Relaxed point defects in CsLa3P2Se2 (R-3m)

Each is one defect in a periodic cell, named by the atoms that it adds and removes. Nearby atoms may have rearranged, and its site needn't be the most stable one. Unless it was free, the lattice is the bulk crystal's, which may come from another functional.

One Se vacancy (Cs7La21P14Se13, charge +2), relaxed in r2SCAN:
55
Lattice="-10.9244 3.7843 0 -2.1849 11.3529 0 -2.1849 -1.2614 -15.4483" pbc="T T T"
Cs -8.739 2.526 -15.442
Se -8.73 5.115 -12.85
Se -6.506 1.225 -12.84
Se -13.163 4.986 -12.837
Se -4.399 5.119 -12.839
Se -10.852 8.812 -12.845
Se -13.177 12.589 -12.845
La -10.932 3.752 -11.218
La -6.586 3.823 -11.21
La -13.111 7.575 -11.24
La -10.888 11.359 -11.216
La -8.892 7.486 -11.052
La -4.372 0.171 -11.045
La -4.225 7.484 -11.045
P -8.741 2.519 -9.471
P -4.361 2.541 -9.466
P -10.941 6.307 -9.464
P -6.556 6.332 -9.497
P -13.101 10.08 -9.458
P -8.718 10.077 -9.506
P -4.387 10.083 -9.502
La -6.583 1.275 -7.695
La -2.186 1.265 -7.685
La -8.745 5.021 -7.699
La -4.376 5.048 -7.685
La -10.927 8.835 -7.684
La -6.557 8.833 -7.73
La -13.093 12.635 -7.697
P -10.93 3.791 -6.016
P -6.554 3.787 -6.024
P -2.182 3.784 -6.023
P -8.74 7.564 -6.017
P -4.362 7.572 -6.016
P -10.926 11.353 -6.019
P -6.56 11.356 -6.017
La -4.372 2.519 -4.251
La -6.551 6.318 -4.257
La -8.743 10.083 -4.252
La -4.377 10.093 -4.256
La -8.744 2.526 -4.243
La -10.923 6.319 -4.244
La -2.187 6.308 -4.243
Se -2.183 1.261 -2.609
Se -8.729 5.049 -2.625
Se -4.369 5.039 -2.623
Se -10.925 8.833 -2.62
Se -6.549 8.837 -2.607
Se -2.187 8.835 -2.611
Se -8.744 12.617 -2.625
Cs -10.862 3.816 -0.096
Cs -4.375 7.497 -0.099
Cs -6.615 11.393 -0.094
Cs -2.179 3.806 -0.013
Cs -8.761 7.568 -0.011
Cs -10.91 11.336 -0.009

One P vacancy (Cs7La21P13Se14, charge +3), relaxed in r2SCAN:
55
Lattice="-10.9244 3.7843 0 -2.1849 11.3529 0 -2.1849 -1.2614 -15.4483" pbc="T T T"
Se -6.645 1.297 -12.879
Se -4.364 4.94 -12.884
Se -8.656 5.106 -12.884
Se -10.923 8.831 -12.823
Se -13.11 4.957 -12.743
Se -6.481 8.874 -12.733
Se -13.188 12.66 -12.736
La -4.573 0.12 -11.325
La -10.717 3.911 -11.332
La -4.369 7.326 -11.335
La -6.557 3.783 -11.163
La -13.059 7.512 -11.192
La -8.72 7.632 -11.184
La -10.995 11.337 -11.185
P -8.782 2.531 -9.472
P -4.354 2.484 -9.47
P -6.523 6.338 -9.462
P -10.935 6.267 -9.447
P -13.142 10.118 -9.446
P -8.699 10.101 -9.446
La -6.511 1.268 -7.716
La -8.753 5.004 -7.712
La -4.401 5.075 -7.71
La -10.926 8.834 -7.726
La -2.189 1.449 -7.601
La -6.713 8.742 -7.605
La -12.951 12.524 -7.605
P -10.955 3.77 -6.074
P -4.362 7.598 -6.071
P -6.522 11.334 -6.074
P -6.553 3.778 -6.006
P -2.171 3.798 -6.006
P -8.75 7.566 -6.012
P -10.915 11.344 -6.01
La -4.369 10.086 -4.273
La -8.726 2.54 -4.227
La -4.385 2.531 -4.224
La -10.927 6.303 -4.204
La -6.552 6.281 -4.228
La -2.186 6.318 -4.206
La -8.733 10.089 -4.208
Se -2.19 1.25 -2.641
Se -4.361 5.047 -2.625
Se -8.744 5.052 -2.623
Se -10.921 8.835 -2.633
Se -6.549 8.817 -2.641
Se -2.17 8.842 -2.638
Se -8.736 12.609 -2.631
Cs -4.345 7.606 -0.051
Cs -2.166 3.743 -0.046
Cs -6.594 3.79 -0.043
Cs -8.767 7.585 -0.011
Cs -6.544 11.314 -0.013
Cs -10.899 11.375 -0.012
Cs -2.19 11.351 -0.006

One P vacancy (Cs7La21P13Se14, charge +1), relaxed in r2SCAN:
55
Lattice="-10.9244 3.7843 0 -2.1849 11.3529 0 -2.1849 -1.2614 -15.4483" pbc="T T T"
Cs -13.095 10.107 -15.445
Se -6.577 1.262 -12.865
Se -4.38 5.011 -12.851
Se -13.106 5.008 -12.795
Se -8.718 5.068 -12.847
Se -10.921 8.821 -12.829
Se -6.515 8.849 -12.804
Se -13.152 12.64 -12.777
La -10.825 3.853 -11.257
La -4.378 7.443 -11.26
La -6.661 11.411 -11.255
La -6.563 3.781 -11.165
La -13.095 7.55 -11.178
La -8.726 7.603 -11.17
La -10.95 11.348 -11.18
P -8.757 2.516 -9.466
P -4.366 2.49 -9.457
P -10.936 6.302 -9.455
P -6.536 6.304 -9.463
P -13.109 10.111 -9.458
P -8.703 10.101 -9.45
La -6.543 1.264 -7.728
La -8.759 5.034 -7.736
La -4.383 5.069 -7.732
La -10.926 8.825 -7.734
La -6.634 8.782 -7.653
La -13.026 12.571 -7.672
La -2.191 1.36 -7.648
P -10.948 3.767 -6.028
P -6.556 3.792 -5.994
P -2.171 3.788 -6.026
P -8.737 7.571 -6.028
P -4.366 7.589 -6.027
P -6.535 11.337 -6.047
P -10.939 11.359 -6.017
La -8.735 2.516 -4.258
La -10.928 6.294 -4.251
La -6.545 6.295 -4.258
La -4.351 10.085 -4.264
La -4.364 2.519 -4.249
La -2.174 6.318 -4.238
La -8.73 10.091 -4.238
Se -2.183 1.262 -2.619
Se -4.361 5.044 -2.63
Se -8.747 5.051 -2.635
Se -10.917 8.828 -2.636
Se -6.559 8.831 -2.628
Se -2.175 8.831 -2.607
Se -8.73 12.611 -2.628
Cs -10.926 3.787 -0.014
Cs -6.575 3.785 -0.006
Cs -2.172 3.767 -0.013
Cs -8.756 7.58 -0.005
Cs -4.365 7.589 -0.015
Cs -6.544 11.326 -0.011

One P vacancy (Cs7La21P13Se14, charge +2, atomic moments summing to 0.2 μB), loosely relaxed in r2SCAN:
55
Lattice="-10.9244 3.7843 0 -2.1849 11.3529 0 -2.1849 -1.2614 -15.4483" pbc="T T T"
Se -6.58 1.267 -12.852
Se -4.368 5.01 -12.852
Se -13.111 4.992 -12.78
Se -8.714 5.067 -12.849
Se -10.925 8.829 -12.826
Se -6.512 8.855 -12.781
Se -13.157 12.644 -12.779
La -10.807 3.854 -11.268
La -4.369 7.433 -11.273
La -6.671 11.417 -11.262
La -6.556 3.784 -11.174
La -13.079 7.532 -11.193
La -8.725 7.609 -11.191
La -10.966 11.348 -11.194
P -8.763 2.526 -9.461
P -4.363 2.496 -9.462
P -10.931 6.286 -9.45
P -6.531 6.323 -9.458
P -13.123 10.109 -9.454
P -8.717 10.096 -9.452
La -6.524 1.263 -7.72
La -2.187 1.365 -7.658
La -8.75 5.021 -7.715
La -4.387 5.067 -7.716
La -10.926 8.831 -7.724
La -6.647 8.787 -7.654
La -13.022 12.562 -7.659
P -10.944 3.773 -6.044
P -6.552 3.78 -6.004
P -2.173 3.768 -6.023
P -8.728 7.576 -6.028
P -4.369 7.587 -6.047
P -6.53 11.343 -6.049
P -10.937 11.36 -6.021
La -4.368 10.087 -4.267
La -8.734 2.537 -4.24
La -4.379 2.528 -4.233
La -10.924 6.304 -4.227
La -6.551 6.287 -4.237
La -2.189 6.312 -4.234
La -8.733 10.092 -4.232
Se -2.185 1.256 -2.633
Se -4.361 5.047 -2.624
Se -8.742 5.052 -2.622
Se -10.92 8.837 -2.638
Se -6.555 8.822 -2.634
Se -2.175 8.834 -2.63
Se -8.736 12.608 -2.632
Cs -0.001 0.001 -0.003
Cs -6.576 3.784 -0.021
Cs -2.17 3.761 -0.025
Cs -8.758 7.577 -0.006
Cs -4.362 7.591 -0.029
Cs -6.544 11.325 -0.01
Cs -10.906 11.372 -0.003

One Cs vacancy (Cs6La21P14Se14, charge -1), relaxed in r2SCAN:
55
Lattice="-10.9244 3.7843 0 -2.1849 11.3529 0 -2.1849 -1.2614 -15.4483" pbc="T T T"
Se -10.926 8.831 -12.871
Se -6.562 1.266 -12.848
Se -4.37 5.036 -12.849
Se -13.113 5.051 -12.791
Se -8.735 5.052 -12.85
Se -6.561 8.827 -12.792
Se -13.107 12.615 -12.792
La -10.928 3.784 -11.208
La -6.554 3.787 -11.206
La -13.103 7.569 -11.205
La -8.74 7.576 -11.206
La -4.369 7.578 -11.211
La -6.547 11.347 -11.206
La -10.927 11.353 -11.206
P -8.734 2.527 -9.452
P -4.374 2.526 -9.455
P -6.556 6.304 -9.45
P -10.918 6.312 -9.444
P -13.109 10.089 -9.449
P -8.746 10.097 -9.449
P -4.366 10.09 -9.444
La -6.555 1.264 -7.732
La -2.185 1.264 -7.732
La -8.734 5.044 -7.731
La -4.37 5.044 -7.737
La -10.921 8.833 -7.725
La -6.557 8.837 -7.728
La -13.103 12.616 -7.728
P -10.924 3.788 -6.014
P -6.546 3.782 -6.008
P -2.182 3.788 -6.014
P -8.733 7.574 -6.01
P -4.371 7.567 -6.018
P -10.915 11.351 -6.004
P -6.56 11.357 -6.006
La -8.745 2.528 -4.25
La -6.547 6.305 -4.251
La -2.188 6.307 -4.255
La -4.36 2.534 -4.25
La -10.923 6.304 -4.248
La -8.737 10.086 -4.249
La -4.365 10.093 -4.249
Se -2.183 1.263 -2.666
Se -8.729 5.052 -2.67
Se -2.18 8.823 -2.668
Se -4.362 5.051 -2.582
Se -10.924 8.842 -2.605
Se -6.555 8.825 -2.604
Se -8.725 12.611 -2.615
Cs -2.124 3.664 -0.008
Cs -6.69 3.796 -0.007
Cs -8.814 7.454 -0.007
Cs -4.294 7.688 -0.007
Cs -6.417 11.343 -0.005
Cs -10.981 11.476 -0.004

One La vacancy (Cs7La20P14Se14, charge -3), relaxed in r2SCAN:
55
Lattice="-10.9244 3.7843 0 -2.1849 11.3529 0 -2.1849 -1.2614 -15.4483" pbc="T T T"
Se -6.556 1.256 -12.87
Se -8.742 5.037 -12.875
Se -13.113 12.623 -12.865
Se -13.138 5.026 -12.834
Se -4.364 5.073 -12.843
Se -10.898 8.807 -12.848
Se -6.549 8.824 -12.849
La -10.92 3.792 -11.179
La -6.553 3.79 -11.188
La -13.103 7.565 -11.168
La -8.728 7.558 -11.171
La -4.362 7.572 -11.171
La -10.931 11.346 -11.18
La -6.573 11.348 -11.175
P -8.748 2.517 -9.504
P -4.362 2.508 -9.499
P -10.926 6.317 -9.47
P -6.536 6.31 -9.488
P -13.09 10.088 -9.474
P -8.749 10.072 -9.471
P -4.364 10.09 -9.453
La -6.573 1.277 -7.7
La -8.719 5.048 -7.698
La -4.372 5.02 -7.697
La -10.924 8.831 -7.691
La -2.187 1.207 -7.631
La -6.511 8.861 -7.632
La -13.156 12.632 -7.623
P -10.797 3.845 -6.108
P -4.371 7.418 -6.102
P -6.671 11.431 -6.1
P -6.548 3.78 -5.99
P -2.16 3.752 -6.014
P -8.718 7.597 -6.019
P -10.953 11.348 -6.006
La -8.811 2.519 -4.242
La -4.323 2.463 -4.245
La -10.975 6.235 -4.233
La -6.522 6.378 -4.236
La -2.213 6.377 -4.229
La -8.655 10.069 -4.23
Se -10.919 8.822 -2.676
Se -8.735 5.014 -2.611
Se -4.393 5.061 -2.605
Se -8.709 12.626 -2.611
Se -2.18 1.498 -2.477
Se -6.752 8.713 -2.478
Se -12.91 12.495 -2.484
Cs -4.375 7.641 -0.092
Cs -6.487 11.313 -0.09
Cs -2.241 11.311 -0.094
Cs -6.551 3.783 -0.021
Cs -2.185 3.918 -0.005
Cs -8.849 7.497 -0.001
Cs -10.807 11.292 -0.004

One La vacancy (Cs7La20P14Se14, charge -2, atomic moments summing to 0.5 μB), loosely relaxed in r2SCAN:
55
Lattice="-10.9244 3.7843 0 -2.1849 11.3529 0 -2.1849 -1.2614 -15.4483" pbc="T T T"
Cs -11.027 6.234 -15.447
Se -6.551 1.251 -12.854
Se -8.742 5.042 -12.859
Se -13.108 12.627 -12.857
Se -13.134 5.031 -12.818
Se -4.36 5.07 -12.831
Se -10.9 8.813 -12.841
Se -6.55 8.834 -12.839
La -10.924 3.79 -11.184
La -6.553 3.79 -11.209
La -13.095 7.572 -11.173
La -8.727 7.564 -11.178
La -4.36 7.579 -11.18
La -10.935 11.347 -11.189
La -6.567 11.345 -11.18
P -8.726 2.515 -9.493
P -4.367 2.519 -9.467
P -10.92 6.316 -9.472
P -6.527 6.302 -9.483
P -13.097 10.092 -9.461
P -8.749 10.09 -9.472
P -4.36 10.095 -9.44
La -4.362 5.005 -7.709
La -8.717 5.06 -7.694
La -10.923 8.832 -7.697
La -6.55 8.847 -7.679
La -8.776 12.625 -7.703
La -2.154 1.221 -7.644
La -13.115 12.653 -7.647
P -10.799 3.842 -6.111
P -4.382 7.438 -6.114
P -6.668 11.414 -6.105
P -6.535 3.778 -6.002
P -2.163 3.761 -6.016
P -8.72 7.595 -6.014
P -10.948 11.345 -6.003
La -8.809 2.515 -4.242
La -4.329 2.491 -4.23
La -10.977 6.23 -4.231
La -6.555 6.362 -4.21
La -2.192 6.358 -4.207
La -8.668 10.054 -4.207
Se -10.92 8.807 -2.666
Se -8.745 5.008 -2.61
Se -4.393 5.071 -2.608
Se -8.712 12.624 -2.62
Se -2.192 1.471 -2.506
Se -6.742 8.713 -2.49
Se -12.935 12.495 -2.512
Cs -4.377 7.644 -0.087
Cs -6.49 11.315 -0.089
Cs -2.243 11.309 -0.092
Cs -6.551 3.779 -0.018
Cs -2.187 3.897 -0.005
Cs -10.821 11.301 -0.008

One interstitial Se atom (Cs7La21P14Se15, charge -2), loosely relaxed in r2SCAN:
57
Lattice="-10.9244 3.7843 0 -2.1849 11.3529 0 -2.1849 -1.2614 -15.4483" pbc="T T T"
Cs -8.74 2.504 -15.445
Cs -13.122 10.109 -15.442
Se -6.539 1.267 -12.908
Se -8.735 5.001 -12.911
Se -4.374 5.023 -12.91
Se -13.118 5.055 -12.923
Se -6.509 8.848 -12.911
Se -10.953 8.85 -12.903
Se -13.11 12.611 -12.876
La -8.731 7.566 -11.417
La -10.956 3.788 -11.203
La -6.522 3.775 -11.197
La -13.123 7.538 -11.202
La -4.346 7.526 -11.203
La -10.9 11.387 -11.199
La -6.562 11.38 -11.197
P -11.211 6.142 -9.557
P -8.719 10.415 -9.554
P -8.772 2.53 -9.462
P -6.283 6.139 -9.547
P -13.085 10.124 -9.463
P -4.361 10.053 -9.453
P -4.363 2.527 -9.445
Se -8.779 7.597 -8.678
La -6.542 1.266 -7.73
La -2.192 1.259 -7.741
La -8.731 4.955 -7.701
La -4.372 5.031 -7.725
La -11.035 8.887 -7.686
La -6.479 8.879 -7.707
La -13.11 12.62 -7.719
P -10.928 3.769 -5.963
P -6.549 3.787 -5.953
P -4.354 7.567 -5.962
P -2.193 3.773 -5.947
P -10.942 11.369 -5.949
P -6.567 11.354 -5.947
P -8.738 7.564 -5.663
La -8.738 2.512 -4.241
La -4.368 2.523 -4.248
La -10.899 6.325 -4.213
La -6.578 6.321 -4.219
La -2.204 6.308 -4.238
La -8.739 10.056 -4.217
La -4.361 10.095 -4.243
Se -2.189 1.256 -2.576
Se -8.739 5.003 -2.553
Se -4.367 5.037 -2.571
Se -2.184 8.831 -2.58
Se -8.739 12.619 -2.58
Se -10.962 8.858 -2.549
Se -6.513 8.852 -2.548
Cs -2.191 3.774 -0.004
Cs -8.748 7.566 -0.022
Cs -4.348 7.551 -0.015
Cs -6.553 11.371 -0.011
Cs -13.095 15.131 0.001

One interstitial P atom (Cs7La21P15Se14, charge +1), loosely relaxed in r2SCAN:
57
Lattice="-10.9244 3.7843 0 -2.1849 11.3529 0 -2.1849 -1.2614 -15.4483" pbc="T T T"
Cs -13.085 2.563 -15.437
Cs -10.908 6.322 -15.442
Cs -13.076 10.075 -15.443
Se -6.524 1.286 -12.915
Se -4.327 5.042 -12.891
Se -6.541 8.864 -12.868
Se -13.078 12.648 -12.875
Se -13.02 5.105 -12.776
Se -8.718 5.091 -12.804
Se -10.874 8.786 -12.812
La -10.877 11.359 -11.262
La -4.353 0.053 -11.229
La -10.863 3.736 -11.219
La -6.511 3.786 -11.23
La -13.125 7.647 -11.208
La -8.641 7.616 -11.161
La -4.358 7.574 -11.244
P -8.725 2.444 -9.503
P -6.363 6.223 -9.54
P -4.358 10.125 -9.475
P -13.144 10.165 -9.508
P -8.707 10.286 -9.516
P -4.31 2.539 -9.445
P -10.871 6.333 -9.255
P -9.154 7.319 -8.296
La -6.543 8.832 -7.823
La -2.223 1.239 -7.672
La -8.617 4.691 -7.683
La -4.386 5.041 -7.742
La -11.156 9.113 -7.685
La -13.161 12.635 -7.733
La -8.698 12.585 -7.745
P -8.87 7.507 -6.133
P -10.938 3.753 -5.971
P -2.209 3.8 -5.971
P -4.392 7.566 -6.018
P -6.553 11.316 -6.002
P -6.496 3.728 -5.938
P -10.948 11.454 -5.949
La -6.51 6.246 -4.264
La -4.398 10.049 -4.252
La -8.777 10.148 -4.261
La -8.761 2.528 -4.183
La -4.358 2.507 -4.233
La -11 6.27 -4.245
La -2.213 6.322 -4.22
Se -10.909 8.819 -2.655
Se -6.626 8.787 -2.689
Se -2.191 1.221 -2.6
Se -4.381 5.043 -2.599
Se -8.743 5.105 -2.637
Se -2.205 8.829 -2.574
Se -8.736 12.597 -2.603
Cs -6.551 3.821 0
Cs -2.132 3.779 -0.009
Cs -4.401 7.58 -0.001
Cs -6.565 11.319 -0.003

One interstitial P atom (Cs7La21P15Se14, charge +3), loosely relaxed in r2SCAN:
57
Lattice="-10.9244 3.7843 0 -2.1849 11.3529 0 -2.1849 -1.2614 -15.4483" pbc="T T T"
Se -6.55 1.315 -12.889
Se -10.991 8.852 -12.895
Se -6.513 8.916 -12.881
Se -13.03 5.137 -12.761
Se -8.724 5.113 -12.817
Se -4.444 5.118 -12.751
Se -13.14 12.656 -12.844
La -8.743 7.749 -11.38
La -10.905 11.379 -11.276
La -4.343 0.095 -11.233
La -6.612 3.736 -11.216
La -10.862 3.778 -11.225
La -13.188 7.676 -11.227
La -4.358 7.688 -11.243
P -8.744 2.427 -9.501
P -13.183 10.129 -9.466
P -4.341 10.165 -9.468
P -8.741 10.274 -9.541
P -4.326 2.586 -9.448
P -10.629 6.304 -9.29
P -6.849 6.322 -9.298
P -8.741 7.121 -8.448
La -10.98 9.022 -7.77
La -6.484 9.013 -7.754
La -2.182 1.267 -7.663
La -4.353 5.01 -7.658
La -13.167 12.572 -7.706
La -8.692 12.582 -7.732
La -8.738 4.492 -7.513
P -8.735 7.415 -6.251
P -2.162 3.804 -6.024
P -4.404 7.564 -6.034
P -10.921 11.388 -5.997
P -6.518 11.379 -5.993
P -11.012 3.698 -5.919
P -6.472 3.688 -5.93
La -6.491 6.235 -4.251
La -8.736 10.153 -4.251
La -4.33 2.518 -4.193
La -10.975 6.248 -4.237
La -2.183 6.298 -4.237
La -4.407 10.034 -4.187
La -10.941 13.822 -4.136
Se -8.732 5.071 -2.674
Se -10.876 8.804 -2.71
Se -6.639 8.765 -2.681
Se -2.159 1.235 -2.597
Se -4.354 5.049 -2.602
Se -2.204 8.795 -2.581
Se -8.718 12.576 -2.6
Cs -10.89 3.849 -0.011
Cs -6.57 3.822 -0.018
Cs -2.135 3.828 -0.001
Cs -8.749 7.559 -0.042
Cs -4.402 7.587 -0.011
Cs -10.968 11.33 -0.014
Cs -6.554 11.347 -0.028

One interstitial P atom (Cs7La21P15Se14, charge -1), loosely relaxed in r2SCAN:
57
Lattice="-10.9244 3.7843 0 -2.1849 11.3529 0 -2.1849 -1.2614 -15.4483" pbc="T T T"
Se -6.552 1.326 -12.927
Se -13.105 5.106 -12.922
Se -8.698 5.115 -12.936
Se -10.929 8.85 -12.932
Se -13.153 12.648 -12.862
Se -4.339 5.162 -12.834
Se -6.543 8.855 -12.822
La -4.391 0.073 -11.258
La -10.885 3.857 -11.279
La -6.525 3.857 -11.255
La -8.773 7.603 -11.261
La -10.921 11.384 -11.309
La -13.106 7.607 -11.228
La -4.373 7.662 -11.033
P -4.323 10.328 -9.682
P -8.641 2.595 -9.593
P -8.838 10.18 -9.562
P -4.356 2.57 -9.481
P -10.925 6.344 -9.479
P -6.632 6.324 -9.478
P -13.02 10.09 -9.497
La -6.515 1.319 -7.767
La -8.745 5.048 -7.758
P -4.372 9.026 -7.751
La -12.674 12.608 -7.769
La -2.188 1.183 -7.748
La -4.366 5.125 -7.747
La -10.967 8.797 -7.729
La -6.999 8.847 -7.732
P -10.819 3.829 -6.015
P -6.548 3.793 -6.034
P -2.197 3.767 -6.03
P -6.676 11.407 -5.994
P -8.838 7.512 -5.925
P -10.83 11.298 -5.939
P -4.399 7.398 -5.849
La -4.371 10.028 -4.497
La -4.371 2.525 -4.274
La -2.186 6.284 -4.263
La -8.706 2.535 -4.244
La -10.948 6.277 -4.234
La -6.564 6.29 -4.242
La -8.745 10.086 -4.205
Se -2.216 1.18 -2.674
Se -2.198 8.852 -2.69
Se -8.76 5.024 -2.568
Se -4.378 5.02 -2.576
Se -10.936 8.816 -2.576
Se -6.508 8.842 -2.645
Se -8.733 12.624 -2.576
Cs -6.575 3.805 -0.023
Cs -2.186 3.805 -0.035
Cs -8.715 7.59 -0.047
Cs -4.32 7.62 -0.044
Cs -6.52 11.344 -0.037
Cs -2.23 11.34 -0.028
Cs -10.962 11.393 -0.025

One interstitial P atom (Cs7La21P15Se14, charge +2, atomic moments summing to 0.5 μB), loosely relaxed in r2SCAN:
57
Lattice="-10.9244 3.7843 0 -2.1849 11.3529 0 -2.1849 -1.2614 -15.4483" pbc="T T T"
Se -6.554 1.323 -12.881
Se -10.972 8.843 -12.886
Se -6.527 8.903 -12.879
Se -13.045 5.123 -12.793
Se -8.73 5.115 -12.829
Se -4.419 5.1 -12.781
Se -13.143 12.654 -12.836
La -8.739 7.727 -11.328
La -10.912 11.377 -11.267
La -4.351 0.089 -11.233
La -10.872 3.797 -11.212
La -6.605 3.776 -11.203
La -13.172 7.653 -11.223
La -4.375 7.66 -11.224
P -8.752 2.42 -9.504
P -4.341 2.582 -9.451
P -13.171 10.121 -9.469
P -4.345 10.15 -9.471
P -8.727 10.282 -9.541
P -10.724 6.307 -9.316
P -6.746 6.317 -9.344
P -8.743 7.072 -8.422
La -10.972 9.008 -7.769
La -6.496 8.994 -7.764
La -2.171 1.28 -7.68
La -4.377 5.033 -7.684
La -13.158 12.577 -7.708
La -8.693 12.588 -7.733
La -8.734 4.529 -7.539
P -8.749 7.473 -6.192
P -2.175 3.81 -6.018
P -4.402 7.564 -6.022
P -10.921 11.384 -5.991
P -6.524 11.369 -5.994
P -11.009 3.695 -5.923
P -6.474 3.691 -5.923
La -6.511 6.248 -4.26
La -10.958 6.269 -4.267
La -8.736 10.127 -4.257
La -4.33 2.517 -4.204
La -2.179 6.3 -4.244
La -4.392 10.046 -4.2
La -10.933 13.826 -4.151
Se -8.741 5.066 -2.662
Se -10.889 8.806 -2.686
Se -6.62 8.777 -2.664
Se -2.148 1.244 -2.601
Se -4.36 5.054 -2.606
Se -2.198 8.799 -2.576
Se -8.719 12.57 -2.6
Cs -10.893 3.837 -0.007
Cs -6.573 3.822 -0.011
Cs -2.142 3.826 -0.004
Cs -8.744 7.562 -0.036
Cs -4.4 7.586 -0.003
Cs -10.957 11.333 -0.009
Cs -6.549 11.352 -0.021

One interstitial P atom (Cs7La21P15Se14, charge +4, atomic moments summing to 0.5 μB), loosely relaxed in r2SCAN:
57
Lattice="-10.9244 3.7843 0 -2.1849 11.3529 0 -2.1849 -1.2614 -15.4483" pbc="T T T"
Cs -4.325 2.562 -15.441
Se -11.014 8.845 -12.89
Se -6.493 8.914 -12.885
Se -6.556 1.274 -12.843
Se -13.021 5.133 -12.751
Se -8.722 5.08 -12.84
Se -13.124 12.65 -12.849
Se -4.457 5.119 -12.745
La -8.739 7.715 -11.471
La -4.337 7.691 -11.255
La -10.935 11.354 -11.266
La -4.312 0.081 -11.239
La -6.613 3.717 -11.228
La -10.854 3.767 -11.236
La -13.213 7.675 -11.234
P -8.735 2.419 -9.494
P -13.193 10.121 -9.46
P -8.731 10.163 -9.508
P -4.325 10.166 -9.468
P -4.345 2.566 -9.443
P -10.6 6.351 -9.294
P -6.882 6.371 -9.306
P -8.744 7.167 -8.455
La -2.191 1.282 -7.655
La -4.365 5.008 -7.653
La -11.046 9.037 -7.728
La -6.418 9.025 -7.721
La -13.165 12.578 -7.703
La -8.688 12.576 -7.707
La -8.739 4.488 -7.515
P -8.74 7.442 -6.279
P -2.181 3.803 -6.026
P -4.39 7.562 -6.028
P -10.919 11.397 -5.996
P -6.522 11.386 -5.988
P -11.008 3.707 -5.942
P -6.474 3.7 -5.941
La -4.337 2.522 -4.178
La -6.483 6.242 -4.244
La -10.988 6.255 -4.241
La -2.179 6.307 -4.218
La -4.402 10.045 -4.173
La -8.738 10.164 -4.237
La -10.937 13.833 -4.124
Se -8.736 5.087 -2.695
Se -10.877 8.8 -2.715
Se -6.638 8.772 -2.687
Se -2.158 1.245 -2.599
Se -4.353 5.053 -2.606
Se -2.2 8.808 -2.587
Se -8.722 12.583 -2.6
Cs -8.756 7.552 -0.052
Cs -6.561 3.813 -0.023
Cs -10.876 3.856 -0.016
Cs -4.393 7.587 -0.022
Cs -10.973 11.33 -0.019
Cs -6.555 11.348 -0.035

One interstitial Cs atom (Cs8La21P14Se14, charge +1), relaxed in r2SCAN:
57
Lattice="-10.9244 3.7843 0 -2.1849 11.3529 0 -2.1849 -1.2614 -15.4483" pbc="T T T"
Cs -4.277 2.402 -15.445
Cs -10.871 6.46 -15.444
Cs -13.268 10.068 -15.444
Cs -12.48 2.935 -15.264
Cs -6.531 5.565 -15.268
Cs -9.392 10.424 -15.269
Se -6.558 1.322 -12.808
Se -8.805 5.02 -12.811
Se -4.351 5.014 -12.765
Se -13.106 5.086 -12.761
Se -10.973 8.824 -12.766
Se -6.567 8.828 -12.765
Se -13.068 12.58 -12.809
La -8.761 7.56 -11.166
La -4.361 7.565 -11.165
La -6.562 11.365 -11.164
La -10.929 3.777 -11.127
La -6.57 3.793 -11.128
La -13.112 7.572 -11.121
La -10.921 11.358 -11.13
P -8.743 2.524 -9.422
P -4.387 2.521 -9.42
P -10.921 6.301 -9.417
P -6.562 6.315 -9.437
P -13.112 10.102 -9.419
P -8.74 10.09 -9.441
P -4.378 10.087 -9.439
La -2.191 1.267 -7.726
La -4.372 5.043 -7.714
La -8.737 5.055 -7.712
La -10.922 8.833 -7.71
La -6.567 8.831 -7.732
La -13.108 12.614 -7.723
La -8.752 12.609 -7.714
P -10.937 3.798 -6.005
P -6.558 3.781 -6.011
P -2.182 3.781 -6.01
P -8.735 7.574 -6.006
P -4.363 7.573 -6.014
P -6.563 11.346 -6.009
P -10.934 11.353 -5.999
La -4.375 10.089 -4.373
La -8.754 2.545 -4.29
La -4.382 2.507 -4.295
La -10.909 6.331 -4.272
La -6.526 6.306 -4.295
La -2.182 6.282 -4.276
La -8.763 10.092 -4.276
Se -2.177 1.305 -2.657
Se -4.357 4.98 -2.659
Se -8.685 5.095 -2.661
Se -6.591 8.813 -2.651
Se -2.152 8.803 -2.66
Se -8.799 12.638 -2.662
Se -10.925 8.836 -2.595
Cs -4.357 10.091 -0.608
Cs -6.556 3.781 -0.07

One interstitial La atom (Cs7La22P14Se14, charge +3), loosely relaxed in r2SCAN:
57
Lattice="-10.9244 3.7843 0 -2.1849 11.3529 0 -2.1849 -1.2614 -15.4483" pbc="T T T"
Cs -4.37 2.526 -15.394
La -8.745 7.566 -14.54
Se -8.748 5.184 -12.973
Se -10.805 8.764 -12.973
Se -6.678 8.761 -12.978
Se -2.243 1.202 -12.784
Se -6.581 1.338 -12.781
Se -4.299 5.025 -12.782
Se -13.11 12.613 -12.838
La -10.97 3.762 -11.172
La -6.526 3.811 -11.153
La -13.105 7.529 -11.161
La -4.332 7.548 -11.169
La -10.927 11.401 -11.167
La -6.597 11.37 -11.151
La -8.742 7.576 -10.859
P -8.74 2.536 -9.464
P -4.371 2.524 -9.465
P -13.101 10.083 -9.47
P -4.38 10.08 -9.479
P -10.927 6.284 -9.431
P -6.54 6.312 -9.433
P -8.753 10.113 -9.432
La -2.205 1.236 -7.702
La -6.56 1.283 -7.694
La -8.745 5.024 -7.674
La -4.366 5.055 -7.701
La -10.938 8.845 -7.68
La -6.537 8.845 -7.662
La -13.12 12.613 -7.71
P -10.96 3.769 -6.004
P -6.544 3.811 -6.009
P -2.187 3.778 -6.046
P -8.7 7.587 -5.957
P -4.398 7.595 -5.958
P -10.907 11.338 -6.01
P -6.558 11.318 -5.958
La -8.744 2.519 -4.303
La -4.359 2.521 -4.298
La -10.931 6.32 -4.309
La -2.201 6.298 -4.297
La -6.547 6.274 -4.227
La -8.768 10.104 -4.225
La -4.353 10.111 -4.212
Se -8.756 5.011 -2.691
Se -2.143 8.829 -2.683
Se -8.76 12.652 -2.683
Se -2.132 1.297 -2.64
Se -4.363 4.985 -2.64
Se -10.976 8.859 -2.647
Se -6.561 8.825 -2.113
Cs -9.357 7.181 -0.207
Cs -3.737 7.228 -0.197
Cs -6.575 12.077 -0.195
Cs -6.647 3.873 -0.038
Cs -2.21 11.224 -0.033
Cs -10.798 11.391 -0.032
